Relaxed crystal structures

UCl4F (I4/m), relaxed in r2SCAN+rVV10:
{"group": "I4/m", "cell": {"a": 8.57, "c": 4.469}, "sites": [["U", "2a", 0, 0, 0], ["Cl", "8h", 0.0776, 0.278, 0], ["F", "2b", 0, 0, 0.5]]}

CuUF6 (R-3), relaxed in r2SCAN+rVV10:
{"group": "R-3", "cell": {"a": 5.158, "c": 15.058}, "sites": [["Cu", "3a", 0, 0, 0], ["U", "3b", 0, 0, 0.5], ["F", "18f", 0.0077, 0.3511, 0.7505]]}

PbUF6 (Fm-3m), relaxed in r2SCAN+rVV10:
{"group": "Fm-3m", "cell": {"a": 9.251}, "sites": [["Pb", "4a", 0, 0, 0], ["U", "4b", 0.5, 0.5, 0.5], ["F", "24e", 0.2641, 0, 0]]}

AgUF6 (P42/mcm), relaxed in r2SCAN+rVV10:
{"group": "P4_2/mcm", "cell": {"a": 5.278, "c": 8.889}, "sites": [["Ag", "2b", 0, 0, 0.25], ["U", "2c", 0.5, 0.5, 0], ["F", "4i", 0.2206, 0.2206, 0], ["F", "8o", 0.2945, 0.2945, 0.3412]]}

LiUF5 (I41/a), relaxed in r2SCAN+rVV10:
{"group": "I4_1/a", "origin": 2, "cell": {"a": 14.784, "c": 6.476}, "sites": [["Li", "16f", 0.0626, 0.1692, 0.2742], ["U", "16f", 0.0608, 0.056, 0.7496], ["F", "16f", 0.0371, 0.0525, 0.3722], ["F", "16f", 0.0504, 0.1715, 0.9806], ["F", "16f", 0.0657, 0.3564, 0.6736], ["F", "16f", 0.0723, 0.4551, 0.9954], ["F", "16f", 0.1572, 0.4545, 0.3859]]}

CdUF6 (Fm-3m), relaxed in r2SCAN+rVV10:
{"group": "Fm-3m", "cell": {"a": 8.784}, "sites": [["Cd", "4a", 0, 0, 0], ["U", "4b", 0.5, 0.5, 0.5], ["F", "24e", 0.2519, 0, 0]]}

SrUF6 (Fm-3m), relaxed in r2SCAN+rVV10:
{"group": "Fm-3m", "cell": {"a": 9.178}, "sites": [["Sr", "4a", 0, 0, 0], ["U", "4b", 0.5, 0.5, 0.5], ["F", "24e", 0.2622, 0, 0]]}

NaUF6 (Fm-3m), relaxed in r2SCAN+rVV10:
{"group": "Fm-3m", "cell": {"a": 8.651}, "sites": [["Na", "4a", 0, 0, 0], ["U", "4b", 0.5, 0.5, 0.5], ["F", "24e", 0.2601, 0, 0]]}

K2UF6 (P-62m), relaxed in r2SCAN+rVV10:
{"group": "P-62m", "cell": {"a": 6.494, "c": 3.687}, "sites": [["K", "2c", "1/3", "2/3", 0], ["U", "1b", 0, 0, 0.5], ["F", "3f", 0.2286, 0, 0], ["F", "3g", 0.6509, 0, 0.5]]}

Cs2UF7 (P21/c), relaxed in r2SCAN+rVV10:
{"group": "P2_1/c", "cell": {"a": 5.59, "b": 14.5, "c": 9.985, "beta": 89.26}, "sites": [["Cs", "4e", 0.2453, 0.0674, 0.1071], ["Cs", "4e", 0.2421, 0.7518, 0.1503], ["U", "4e", 0.2497, 0.0929, 0.5853], ["F", "4e", -0.0615, 0.1694, 0.5982], ["F", "4e", 0.2502, 0.6055, 0.467], ["F", "4e", 0.0831, -0.0388, 0.6038], ["F", "4e", 0.2989, 0.1461, 0.3908], ["F", "4e", 0.2211, 0.0895, 0.7925], ["F", "4e", 0.4101, 0.533, 0.8912], ["F", "4e", 0.4168, 0.2819, 0.1237]]}

CsUF6 (R-3), relaxed in r2SCAN+rVV10:
{"group": "R-3", "cell": {"a": 7.881, "c": 8.103}, "sites": [["Cs", "3a", 0, 0, 0], ["U", "3b", 0, 0, 0.5], ["F", "18f", 0.0416, 0.2283, 0.6545]]}

TlUF6 (Fm-3m), relaxed in r2SCAN+rVV10:
{"group": "Fm-3m", "cell": {"a": 9.649}, "sites": [["Tl", "4a", 0, 0, 0], ["U", "4b", 0.5, 0.5, 0.5], ["F", "24e", 0.2846, 0, 0]]}

CuPaF6 (R-3), relaxed in r2SCAN+rVV10:
{"group": "R-3", "cell": {"a": 5.148, "c": 15.248}, "sites": [["Cu", "3a", 0, 0, 0], ["Pa", "3b", 0, 0, 0.5], ["F", "18f", 0.0068, 0.343, 0.7518]]}
